Relaxed structures: Re3Pt on amorphous ZrO2

The learned potential PET-MAD made the oxide and the electrode by melting and quenching. DFT then relaxed the atoms toward forces of 0.1 eV/Å.

A periodic stack of oxide and electrode (O84Pt21Re61Zr42), relaxed in r2SCAN:
208
Lattice="10.5 0 0 0 10.5 0 0 0 26.5769" pbc="T T T"
Zr 2.13 2.677 0.035
Zr 2.202 8.31 0.068
Zr 9.887 0.344 0.263
Zr 7.626 3.207 0.408
Zr 10.025 5.529 0.364
O 0.549 9.295 0.413
O 3.505 4.259 0.483
O 1.211 6.62 0.704
O 3.846 6.802 0.828
O 3.404 1.389 1.01
O 6.024 9.825 0.97
O 6.536 7.233 1.078
O 1.013 4.13 1.262
O 0.82 1.483 1.422
O 6.136 1.911 1.448
O 6.121 4.503 1.421
O 8.682 1.658 1.495
O 3.26 9.29 1.492
O 8.71 9.586 1.647
O 8.802 4.396 1.728
Zr 2.563 5.477 1.825
O 9.337 6.823 1.844
Zr 4.929 8.175 2.086
Zr 7.192 0.264 2.459
Zr 7.505 5.926 2.515
Zr 2.404 0.507 2.604
Zr 10.233 2.739 2.892
Zr 5.516 3.232 3.094
Zr 9.668 8.421 3.09
O 3.653 4.417 3.232
O 5.631 6.707 3.348
O 0.968 9.449 3.271
O 3.028 7.029 3.352
O 5.837 9.391 3.52
O 3.908 1.893 3.55
O 1.396 1.873 3.821
O 7.16 4.276 3.82
O 6.379 1.481 4.01
O 0.623 4.29 3.994
O 8.17 7.216 3.984
O 8.331 9.732 4.182
O 3.344 10.003 4.176
O 9.21 1.824 4.274
O 0.4 7.269 4.607
Zr 2.591 3.222 4.803
Zr 4.308 5.9 4.789
Zr 2.118 8.445 4.784
Zr 4.734 0.648 5.051
Zr 6.768 8.207 5.056
O 5.009 3.88 5.171
O 2.527 5.197 5.557
Zr 0.406 5.534 5.613
O 6.274 6.213 5.609
O 4.094 7.869 5.603
Zr 8.409 0.612 5.739
O 3.257 1.72 6.046
Zr 7.046 4.312 5.996
O 6.312 10.163 5.968
O 8.972 5.036 6.092
O 1.443 9.79 6.217
O 7.328 2.226 6.446
O 1.004 3.113 6.571
O 9.982 0.747 7.053
Zr 1.599 1.114 7.217
Pt 8.623 8.442 7.392
Pt 6.537 6.79 7.639
Re 3.904 7.996 7.585
Re 1.484 8.722 7.957
Re 6.151 9.572 7.966
Re 9.186 5.723 8.176
Re 0.402 3.856 8.276
Re 7.047 2.125 8.37
Pt 1.434 6.159 8.395
Re 4.156 5.684 8.521
Pt 3.575 10.41 8.734
Re 9.937 10.223 8.771
Re 6.443 4.485 8.901
Re 4.681 2.663 9.459
Re 8.864 3.599 9.611
Re 5.437 7.818 9.742
Re 10.05 7.646 9.815
Pt 0.492 1.82 9.888
Pt 2.429 3.909 9.862
Pt 7.811 9.037 9.891
Re 5.801 0.545 10.075
Re 7.613 6.384 10.232
Pt 2.874 7.431 10.241
Re 1.428 9.719 10.335
Pt 8.452 1.096 10.646
Re 2.941 1.407 10.868
Re 4.751 5.321 10.865
Re 0.168 5.386 10.851
Re 6.656 3.02 11.173
Pt 4.134 9.527 11.499
Re 9.522 9.438 11.96
Re 2.542 5.384 12.138
Re 6.61 8.257 12.065
Re 9.005 3.656 12.233
Pt 1.263 2.987 12.277
Re 1.159 7.847 12.324
Re 4.468 3.216 12.421
Re 6.678 5.451 12.49
Re 9.006 6.992 12.471
Re 1.07 0.401 12.595
Re 6.472 0.729 12.61
Re 4.308 7.173 12.893
Re 3.677 0.927 13.325
Re 8.844 1.3 13.395
Re 0.276 5.259 13.458
Re 6.847 3.191 13.906
Re 2.552 9.175 13.993
Re 5.315 9.415 14.052
Re 8.094 9.201 14.178
Re 4.72 5.103 14.387
Re 2.421 3.951 14.473
Re 8.457 5.093 14.478
Re 6.674 7.041 14.516
Re 2.219 6.562 14.628
Re 10.365 2.825 14.68
Re 10.486 10.128 14.738
Re 10.155 7.419 14.889
Pt 4.596 2.513 15.101
Pt 6.877 0.893 15.336
Re 2.011 1.256 15.277
Re 4.3 7.517 15.822
Re 8.304 2.93 16.237
Re 4.026 10.045 16.217
Re 6.573 4.783 16.335
Re 1.63 8.657 16.344
Re 10.347 5.13 16.467
Re 6.584 9.005 16.517
Re 8.124 6.83 16.717
Re 9.279 9.243 16.783
Pt 10.239 1.144 16.86
Pt 4.146 4.42 17.018
Pt 1.575 3.256 17.07
Pt 2.209 6.107 17.202
Re 4.068 1.844 17.471
Re 2.088 0.456 17.765
Pt 7.777 0.543 17.81
Pt 5.707 6.826 17.902
Re 10.4 7.268 17.875
Re 8.547 4.722 18.044
Pt 6.357 2.84 18.276
Pt 3.488 8.448 18.258
Re 5.334 10.485 18.355
O 1.67 0.858 19.657
Zr 2.244 2.89 19.741
O 0.017 7.251 19.819
O 8.755 4.696 20.115
O 2.149 5.012 20.191
O 7.9 1.276 20.295
O 0.29 3.174 20.304
O 3.11 8.225 20.322
O 6.992 7.302 20.435
O 5.322 10.139 20.402
O 4.95 5.224 20.531
Zr 3.049 10.246 20.738
Zr 0.224 5.316 20.84
O 3.725 1.945 20.912
Zr 6.841 5.383 20.898
Zr 8.973 2.587 21.099
Zr 3.453 6.369 21.112
Zr 5.886 1.61 21.165
Zr 10.399 8.396 21.597
Zr 6.527 8.766 21.63
O 8.636 9.285 21.566
O 7.078 3.308 21.662
O 1.234 9.897 21.653
O 1.487 6.885 22.094
O 9.431 6.63 22.278
O 4.825 7.783 22.357
O 6.704 0.247 22.517
O 0.476 4.409 22.618
O 3.186 5.014 22.752
O 3.453 10.122 22.794
O 9.391 1.61 22.916
O 6.73 5.632 22.911
O 1.706 1.986 23.02
O 5.198 2.428 22.97
Zr 3.374 3.077 23.461
Zr 8.495 10.253 23.469
O 8.623 4.073 23.623
O 10.35 9.329 23.636
Zr 1.549 0.085 23.659
O 7.428 8.374 23.705
Zr 6.571 3.7 23.841
Zr 1.627 5.815 23.838
Zr 8.431 6.253 23.987
Zr 4.224 8.612 24.121
Zr 10.355 3.11 24.155
O 4.786 4.382 24.67
O 2.765 7.179 24.827
O 1.783 3.879 24.875
O 10.361 5.723 24.892
O 5.439 9.931 25.09
O 3.579 1.941 25.195
O 2.642 9.65 25.157
O 0.574 1.298 25.309
O 5.485 7.331 25.286
O 6.589 2.215 25.45
O 8.354 10.268 25.535
O 7.145 4.858 25.636
O 8.533 7.162 25.825
O 9.505 3.403 26.044
Zr 7.056 8.529 25.985
Zr 5.088 1.023 26.283
Zr 5.18 5.502 26.272

A periodic stack of oxide and electrode (O84Pt21Re61Zr42), relaxed in r2SCAN:
208
Lattice="10.5 0 0 0 10.5 0 0 0 26.764" pbc="T T T"
Zr 6.492 8.192 0.018
Zr 3.905 10.29 0.146
Zr 7.851 1.523 0.36
Zr 3.647 3.209 0.673
O 6.931 10.186 0.79
O 7.463 3.542 0.921
O 5.856 6.425 1.05
O 1.816 2.412 1.079
O 4.743 8.72 1.128
O 9.767 2.164 1.237
O 10.209 4.673 1.162
Zr 9.637 6.597 1.177
O 2.127 10.209 1.313
O 4.526 1.341 1.488
O 8.04 8.014 1.503
O 2.212 7.258 1.635
O 3.923 4.671 2.024
O 10.294 10.133 1.959
Zr 4.126 6.983 2.164
Zr 8.249 9.757 2.449
O 7.689 1.35 2.505
Zr 0.939 1.524 2.625
Zr 8.724 3.552 2.581
O 8.474 5.638 2.824
Zr 1.431 8.739 2.763
O 10.323 7.468 2.932
Zr 5.497 0.89 3.329
O 3.343 8.535 3.511
O 6.534 9.572 3.579
O 2.534 2.539 3.676
O 10.346 2.883 3.687
O 5.535 2.805 3.797
O 4.796 6.336 3.94
O 1.384 0.035 4.115
Zr 4.102 4.327 4.072
Zr 8.969 6.813 4.348
O 9.035 9.191 4.447
O 8.057 3.539 4.535
O 2.413 5.175 4.645
O 4.034 0.451 4.722
O 6.749 0.957 5.282
O 1.15 8.137 5.255
O 7.288 7.329 5.387
Zr 3.278 9.088 5.407
Zr 2.427 1.739 5.492
O 10.026 5.582 5.468
O 5.663 4.757 5.551
Zr 7.236 9.528 5.574
Zr 9.764 3.281 5.714
Zr 6.475 2.898 5.802
O 10.453 1.36 5.876
O 4.084 2.907 6.03
Zr 1.561 6.172 6.042
Zr 0.104 9.852 6
Zr 5.425 6.63 6.067
O 5.279 8.927 6.079
O 3.44 7.161 6.208
O 1.251 3.632 6.383
O 2.131 10.405 6.571
O 8.178 3.096 6.992
O 8.819 9.499 6.953
Re 4.066 2.808 8.016
Re 5.369 9.537 8.021
Re 1.559 3.145 8.245
Pt 7.961 6.01 8.345
Re 2.151 0.712 8.434
Pt 5.356 5.343 8.703
Pt 1.128 5.863 8.656
Re 5.784 1.375 8.809
Re 8.561 8.851 8.812
Re 7.508 3.373 8.941
Pt 0.958 8.682 8.852
Re 6.204 7.69 9.293
Re 0.025 1.644 9.492
Pt 8.156 0.798 9.655
Re 3.682 9.309 9.782
Pt 3.249 6.835 9.889
Pt 9.827 4.215 9.969
Re 3.136 4.287 10.014
Re 9.663 6.946 10.068
Re 3.753 1.563 10.542
Re 5.52 3.424 10.51
Re 5.947 10.147 10.755
Re 1.628 0.121 10.895
Re 7.568 5.403 10.902
Re 9.844 9.451 10.918
Re 1.403 2.835 11.138
Re 7.618 8.273 11.424
Re 7.945 2.847 11.473
Re 1.077 5.597 11.521
Re 1.754 8.143 11.632
Re 5.085 7.619 11.745
Re 3.864 10.038 12.216
Re 8.049 0.223 12.48
Re 3.798 3.303 12.524
Re 3.473 5.822 12.527
Re 9.885 7.323 12.615
Re 5.733 1.464 12.656
Re 9.319 4.596 12.78
Pt 10.062 2.008 12.939
Re 6.121 4.226 13.023
Pt 2.167 1.335 13.327
Re 7.227 6.577 13.297
Pt 0.397 9.782 13.398
Re 1.379 3.968 13.541
Re 5.976 9.091 13.741
Re 1.431 6.588 13.993
Pt 3.259 8.363 14
Re 7.704 2.501 14.215
Re 8.5 8.893 14.325
Re 4.303 0.531 14.678
Re 5.067 6.589 14.672
Re 9.269 6.182 14.917
Pt 3.524 4.461 14.976
Re 7.108 0.338 15.325
Re 9.723 3.563 15.282
Pt 9.91 0.662 15.44
Pt 7.032 4.85 15.445
Re 5.455 2.61 15.478
Re 1.486 2.354 15.631
Re 0.19 8.261 15.622
Re 2.038 10.219 15.754
Re 1.055 5.317 16.149
Re 7.037 7.431 16.073
Re 4.963 9.067 16.217
Re 2.72 7.585 16.468
Re 7.722 2.755 17.062
Re 8.798 9.355 17.057
Re 3.978 1.124 17.241
Re 4.811 5.098 17.186
Re 2.705 3.472 17.416
Pt 9.352 6.768 17.481
Re 6.435 0.569 17.677
Pt 10.432 3.555 17.878
Pt 0.734 8.907 18.004
Pt 1.428 1.192 18.102
Pt 7.295 5.049 18.143
Pt 9.245 1.048 18.188
Re 2.59 5.852 18.16
Re 3.228 9.484 18.184
Re 5.313 3.047 18.338
Pt 4.875 7.365 18.349
Re 6.995 8.681 18.438
O 2.224 6.225 20.02
O 4.953 3.318 20.232
O 3.379 9.552 20.18
O 9.588 6.343 20.322
O 7.565 8.534 20.341
O 1.612 3.419 20.537
Zr 7.957 0.081 20.614
O 8.532 2.075 20.689
Zr 0.588 5.191 20.829
O 6.114 0.932 20.896
Zr 0.06 2.058 20.937
Zr 3.613 7.514 20.903
O 10.147 10.44 20.856
Zr 6.81 3.169 21.251
Zr 4.257 0.308 21.555
Zr 8.243 6.949 21.603
Zr 3.378 3.88 21.71
O 4.434 5.848 21.726
O 3.026 1.8 21.875
O 9.934 3.847 21.932
O 7.285 5.052 21.862
O 1.995 8.054 22.082
O 1.848 5.239 22.402
Zr 0.547 9.523 22.382
O 4.524 8.844 22.476
O 9.606 8.149 22.56
O 5.271 3.568 22.743
O 6.607 7.524 22.809
O 7.903 10.315 22.8
O 0.212 1.34 22.929
O 7.675 2.476 23.103
O 2.43 10.234 23.159
O 5.153 0.721 23.378
Zr 5.729 5.825 23.437
O 8.877 6.112 23.547
Zr 8.88 4.114 23.731
Zr 6.27 9.392 23.729
O 2.934 3.457 23.753
Zr 2.341 1.533 24.089
Zr 2.975 8.354 24.08
O 3.762 6.462 24.191
Zr 8.989 0.87 24.271
Zr 5.676 2.452 24.443
O 10.365 9.653 24.396
Zr 2.03 5.299 24.457
O 1.241 7.222 24.509
O 6.922 4.394 24.555
Zr 9.524 7.646 24.719
O 0.166 4.525 24.799
O 7.748 8.71 25.076
O 6.964 1.152 25.265
O 6.012 6.657 25.313
O 5.006 9.215 25.344
O 9.078 2.712 25.371
O 0.969 1.45 25.545
O 3.824 1.51 25.587
O 2.405 9.495 25.689
O 5.161 3.663 26.14
O 9.188 0.271 26.254
O 2.305 4.275 26.251
O 8.467 6.224 26.288
Zr 0.364 3.308 26.534
Zr 6.682 5.093 26.522
Zr 0.551 10.016 26.565
O 10.383 8.079 26.662

A periodic stack of oxide and electrode (O84Pt21Re61Zr42), relaxed in r2SCAN:
208
Lattice="10.5 0 0 0 10.5 0 0 0 26.5946" pbc="T T T"
O 9.187 4.053 0.047
O 4.736 9.998 0.048
Zr 2.415 5.326 0.062
Zr 6.501 6.017 0.145
Zr 3.597 8.401 0.05
Zr 8.339 9.056 0.088
Zr 8.076 2.236 0.263
O 0.851 0.673 0.504
O 4.51 6.385 0.622
Zr 2.302 2.118 0.708
O 6.18 1.464 0.875
O 8.605 0.395 0.986
O 6.682 4.134 0.988
O 2.275 7.093 1.288
O 8.198 6.43 1.383
O 6.767 8.861 1.38
O 2.69 3.979 1.722
O 3.717 1.146 1.883
Zr 5.057 3.287 1.903
O 9.539 8.755 1.874
O 8.79 2.579 2.217
Zr 9.052 4.697 2.178
O 0.489 5.382 2.21
O 4.118 8.82 2.227
Zr 5.565 10.394 2.189
Zr 10.159 0.387 2.257
O 1.21 1.883 2.653
Zr 0.692 7.503 2.704
Zr 4.018 6.857 2.892
O 1.211 9.612 2.876
O 6.122 6.841 2.966
Zr 7.796 7.945 3.02
O 4.707 4.839 3.166
O 5.859 2.076 3.313
Zr 2.603 0.496 3.542
Zr 1.565 3.847 3.598
O 7.048 9.838 3.62
O 7.609 4.468 3.695
O 9.555 7.042 3.91
O 10.112 3.752 4.039
O 2.194 7.173 3.969
O 9.507 0.807 4.133
O 3.125 2.462 4.23
O 4.433 0.013 4.387
Zr 8.474 2.572 4.396
Zr 6.25 5.665 4.753
O 4.444 6.791 4.991
O 7.315 7.656 5.1
Zr 4.935 2.273 5.187
O 2.115 4.739 5.249
O 1.843 0.18 5.421
O 6.943 1.451 5.571
Zr 7.264 9.955 5.627
O 5.454 4.094 5.748
O 9.244 9.33 5.817
Zr 2.693 6.415 6.039
O 7.999 5.359 6.129
Zr 9.107 7.166 6.121
Zr 0.024 0.399 6.252
O 9.493 2.156 6.267
Zr 3.777 9.921 6.345
O 0.598 7.004 6.35
O 5.726 9.37 6.727
O 4.027 1.325 6.797
O 2.503 8.448 6.903
Pt 4.397 3.969 7.732
Re 8.003 4.837 7.956
Re 0.791 8.089 8.084
Re 9.007 2.517 8.183
Pt 8.756 9.587 8.417
Re 2.826 1.479 8.532
Pt 4.234 6.624 8.506
Re 6.114 8.677 8.645
Re 3.196 9.084 8.94
Re 6.582 2.41 9.037
Re 0.803 0.009 9.064
Re 0.756 2.826 9.264
Pt 10.363 5.482 9.295
Re 8.083 7.043 9.251
Re 2.522 4.569 9.355
Re 6.082 4.995 9.475
Re 2.009 6.995 9.989
Pt 4.838 0.442 10.083
Re 8.78 1.097 10.275
Re 4.455 3.161 10.339
Re 10.129 8.224 10.322
Re 8.163 3.793 10.619
Re 7.465 9.36 10.784
Re 4.979 8.311 10.858
Re 2.289 1.46 11.011
Re 2.617 9.452 11.33
Pt 4.098 5.806 11.363
Re 6.798 6.459 11.462
Re 6.703 1.712 11.581
Pt 10.445 2.713 11.653
Re 1.376 5.02 11.695
Re 0.093 10.419 11.771
Re 9.482 5.774 11.855
Re 6.044 4.135 12.536
Re 1.105 7.573 12.544
Re 4.239 2.205 12.645
Re 8.895 8.156 12.594
Re 4.848 10.284 12.809
Re 8.02 0.258 13.115
Re 8.439 3.472 13.2
Pt 3.629 7.883 13.218
Re 2.007 3.164 13.294
Re 6.418 8.302 13.261
Pt 2.29 0.38 13.59
Re 7.87 6.034 13.931
Re 5.126 5.978 14.025
Pt 10.415 1.687 14.111
Re 2.471 5.612 14.117
Re 10.402 9.572 14.187
Re 10.304 5.061 14.254
Re 6.458 2.004 14.481
Re 4.186 3.687 14.837
Pt 1.684 8.036 15.134
Re 6.226 9.992 15.138
Re 4.106 1.062 15.348
Re 8.481 8.365 15.332
Pt 8.545 0.642 15.704
Re 1.439 3.353 15.724
Re 6.838 4.345 15.67
Re 4.202 8.574 15.703
Re 9.095 3.308 15.801
Re 6.327 7.14 15.925
Re 1.333 0.228 16.084
Re 8.961 6.043 16.392
Re 1.232 5.806 16.466
Pt 3.972 5.958 16.504
Re 10.475 8.541 17.102
Pt 6.268 1.122 17.238
Re 3.84 10.293 17.432
Pt 10.238 1.655 17.547
Re 2.595 2.155 17.537
Pt 4.934 3.474 17.497
Pt 2.544 7.984 17.753
Re 6.547 5.804 17.95
Re 8.584 9.962 17.934
Pt 7.714 3.408 18
Pt 6.091 8.907 17.969
Pt 10.332 4.277 18.051
Re 2.543 4.481 18.19
Re 8.482 7.547 18.42
Pt 1.561 10.412 18.675
Re 0.386 6.695 18.787
O 8.361 0.003 19.844
Zr 6.544 1.032 19.809
O 5.773 6.035 19.872
O 7.709 2.694 19.994
O 2.946 4.625 20.183
Zr 4.918 4.292 20.408
O 1.21 6.78 20.535
Zr 5.755 8.048 20.505
O 5.079 2.26 20.64
O 7.925 7.767 20.621
O 0.62 9.853 20.698
O 0.33 2.822 21.026
O 5.672 10.114 21.06
Zr 1.127 4.675 21.205
O 9.602 5.082 21.352
Zr 9.188 9.473 21.4
O 3.946 7.683 21.506
Zr 8.799 3.116 21.566
Zr 1.993 8.469 21.603
O 2.942 10.348 21.731
Zr 1.167 1.094 21.886
O 7.183 4.634 21.933
Zr 4.495 1.024 22.212
O 9.466 0.98 22.196
O 2.809 2.384 22.152
Zr 8.32 6.382 22.245
O 9.969 7.772 22.331
O 4.624 4.739 22.445
O 6.957 1.951 22.475
O 6.269 7.293 22.704
O 7.879 9.568 22.993
O 1.173 4.416 23.245
O 2.131 7.159 23.207
Zr 4.109 6.5 23.343
O 0.97 9.628 23.259
Zr 6.335 3.742 23.592
O 8.757 3.415 23.654
O 1.018 1.774 23.802
Zr 8.136 0.998 23.874
O 4.639 2.5 23.875
O 5.113 10.469 23.878
Zr 2.652 3.138 24.104
O 9.302 6.118 24.078
Zr 6.3 8.802 24.182
Zr 0.388 7.624 24.291
O 3.313 5.14 24.834
O 4.555 7.796 24.838
Zr 10.14 4.383 24.863
O 6.309 5.199 24.921
Zr 0.892 0.176 25.113
O 6.869 2.323 25.116
O 2.824 1.221 25.427
O 9.444 1.426 25.35
O 9.907 9.054 25.353
O 7.224 10.27 25.383
Zr 5.068 1.243 25.647
O 7.247 7.649 25.603
O 1.984 8.858 25.629
O 0.792 6.089 25.667
O 1.434 3.551 25.917
O 4.181 2.96 26.575

A periodic stack of oxide and electrode (O84Pt21Re61Zr42), relaxed in r2SCAN:
208
Lattice="10.5 0 0 0 10.5 0 0 0 26.5123" pbc="T T T"
Zr 7.46 5.987 0.23
Zr 9.353 9.259 0.228
Zr 4.053 7.696 0.314
O 5.382 9.291 0.395
O 3.079 0.706 0.485
O 8.966 2.613 0.732
Zr 10.389 4.33 0.701
O 1.69 2.96 0.898
O 2.296 8.498 0.923
Zr 6.895 2.568 1.015
O 0.461 0.221 1.076
O 1.356 5.534 1.093
O 5.649 6.642 1.055
O 7.862 7.988 1.08
O 6.794 4.53 1.632
O 5.818 1.006 1.66
O 10.316 8.086 1.666
O 8.426 10.386 1.771
O 3.776 4.262 1.89
O 8.985 5.591 1.879
Zr 6.526 9.595 2.139
Zr 2.33 10.143 2.115
Zr 9.804 1.413 2.445
Zr 1.47 7.024 2.395
O 3.647 7.131 2.519
O 10.336 3.469 2.723
Zr 5.08 5.532 2.689
O 7.877 2.241 3.027
Zr 2.166 3.342 2.986
Zr 8.826 7.452 3.048
O 4.236 9.87 3.032
O 1.456 1.269 3.211
Zr 8.263 4.269 3.344
O 6.782 8.066 3.5
O 2.086 5.204 3.74
O 1.855 8.819 3.655
O 6.19 4.254 3.912
O 0.13 6.829 3.914
O 6.693 0.079 4.099
O 3.812 2.607 4.051
O 8.215 5.945 4.41
O 9.734 1.001 4.461
Zr 3.713 7.972 4.518
Zr 4.647 0.76 4.575
O 4.617 6.111 4.65
O 9.065 8.687 4.705
Zr 7.811 1.518 5.155
O 1.243 3.162 5.162
O 8.471 3.493 5.35
O 2.937 0.344 5.423
Zr 1.15 1.16 5.356
Zr 5.009 3.994 5.502
O 5.027 9.091 5.548
Zr 7.073 8.866 5.557
O 5.85 2.071 5.675
Zr 1.627 5.119 5.689
O 2.207 7.198 5.672
Zr 0.251 7.976 5.677
Zr 8.342 5.241 6.442
O 10.345 5.926 6.364
O 0.603 9.906 6.406
O 7.732 0.015 6.483
O 3.295 4.434 6.531
O 7.786 7.233 6.643
O 6.214 4.836 6.892
Pt 3.67 2.62 7.728
Re 0.857 10.067 8.321
Re 5.12 5.288 8.547
Pt 0.705 7.265 8.53
Re 7.901 7.366 8.635
Pt 6.975 9.978 8.568
Re 5.095 7.613 8.911
Pt 8.397 1.898 8.974
Pt 8.613 4.48 8.972
Re 5.452 1.627 9.278
Re 2.806 8.783 9.381
Re 0.376 1.684 9.491
Re 2.809 6.055 9.534
Re 2.98 0.859 9.63
Re 9.392 9.21 9.594
Re 2.411 3.496 9.761
Re 6.842 5.774 10.365
Re 9.468 6.568 10.447
Re 5.027 9.949 10.388
Re 0.22 4.363 10.645
Re 6.8 8.235 10.816
Pt 6.854 3.162 10.874
Pt 7.59 0.273 11.113
Pt 4.627 4.585 11.111
Re 1.1 8.046 11.14
Re 0.454 0.079 11.414
Re 4.127 7.37 11.372
Re 9.178 2.408 11.487
Re 4.675 1.747 11.639
Re 2.11 2.132 11.753
Re 2.267 5.287 11.983
Pt 9.123 8.53 12.128
Pt 2.978 10.012 12.064
Re 8.482 4.771 12.531
Re 0.088 6.262 12.819
Re 6.744 6.811 12.872
Re 9.193 0.559 13.342
Pt 0.338 3.54 13.304
Re 6.134 3.865 13.429
Re 2.406 7.695 13.416
Pt 6.427 0.994 13.461
Pt 3.545 3.48 13.479
Re 4.54 6.045 13.6
Re 4.908 8.829 13.618
Pt 1.232 0.907 14.074
Re 0.262 8.813 14.063
Re 7.538 9.136 14.184
Re 3.898 0.795 14.337
Re 8.414 2.878 14.33
Pt 8.753 6.786 14.536
Re 2.008 5.367 14.639
Re 7.252 4.898 15.447
Re 5.487 2.359 15.585
Re 10.282 4.831 15.625
Re 2.451 9.529 15.637
Pt 5.931 7.249 15.688
Re 2.701 2.767 15.802
Re 5.587 9.981 15.823
Pt 7.914 0.773 15.895
Re 4.572 4.768 15.913
Re 3.339 7.258 15.871
Re 10.212 10.143 16.038
Re 0.243 2.141 16.257
Re 0.322 7.479 16.397
Re 8.231 8.45 16.543
Re 8.534 3.294 17.004
Re 2.029 5.14 17.212
Pt 3.797 0.734 17.295
Pt 8.8 6.028 17.586
Re 6.442 1.996 17.847
Re 4.584 8.705 17.848
Re 1.268 10.192 17.928
Re 4.188 3.25 17.959
Re 6.519 4.699 17.967
Re 4.334 6.027 18.161
Re 2.072 7.746 18.219
Re 1.732 2.236 18.262
Re 0.087 4.141 18.31
Pt 7.135 10.05 18.352
Pt 9.444 1.113 18.535
Re 6.61 7.316 18.456
Re 9.733 8.827 18.548
O 3.304 2.801 19.82
O 4.238 9.325 19.781
Zr 4.164 0.851 20.119
O 7.536 4.234 20.122
O 0.261 5.011 20.092
O 2.117 7.305 20.142
O 4.03 5.717 20.206
Zr 2.267 4.47 20.431
O 6.37 7.481 20.438
O 9.122 8.567 20.398
Zr 6.004 5.35 20.829
Zr 4.098 7.697 21.005
O 5.963 0.788 21.069
Zr 0.529 8.187 21.079
Zr 7.122 9.462 21.054
Zr 10.461 1.36 21.23
O 9.226 2.938 21.271
Zr 7.227 2.368 21.355
Zr 9.179 4.974 21.413
O 1.346 2.815 21.59
O 3.133 0.428 21.771
O 8.408 0.524 21.896
O 5.66 3.65 21.898
O 0.353 9.9 22.127
O 10.19 6.775 22.189
O 5.306 8.955 22.297
O 2.416 4.946 22.4
O 7.483 5.617 22.352
O 4.941 6.301 22.537
O 2.657 7.987 22.535
O 7.893 8.695 22.84
O 9.825 4.541 23.318
O 10.257 1.679 23.408
O 7.469 2.814 23.37
Zr 3.373 9.796 23.373
Zr 1.147 3.557 23.488
Zr 9.377 9.997 23.632
Zr 6.364 4.601 23.808
Zr 3.404 6.184 23.89
Zr 6.317 8.533 24.184
Zr 10.255 6.455 24.257
O 4.476 4.497 24.443
O 5.068 10.428 24.389
O 1.448 5.558 24.564
O 1.992 10.441 24.625
O 4.161 8.026 24.723
O 2.474 2.721 24.848
O 10.227 8.43 24.793
O 6.685 6.602 24.904
Zr 8.68 2.417 24.957
O 7.819 9.37 25.229
O 0.06 3.207 25.434
O 9.689 0.525 25.469
O 7.404 4.118 25.6
O 7.048 1.44 25.832
Zr 1.27 1.289 25.862
O 9.409 5.822 25.936
O 3.445 5.972 26.059
Zr 4.995 0.748 26.202
Zr 3.373 3.953 26.329
O 4.97 2.808 26.508
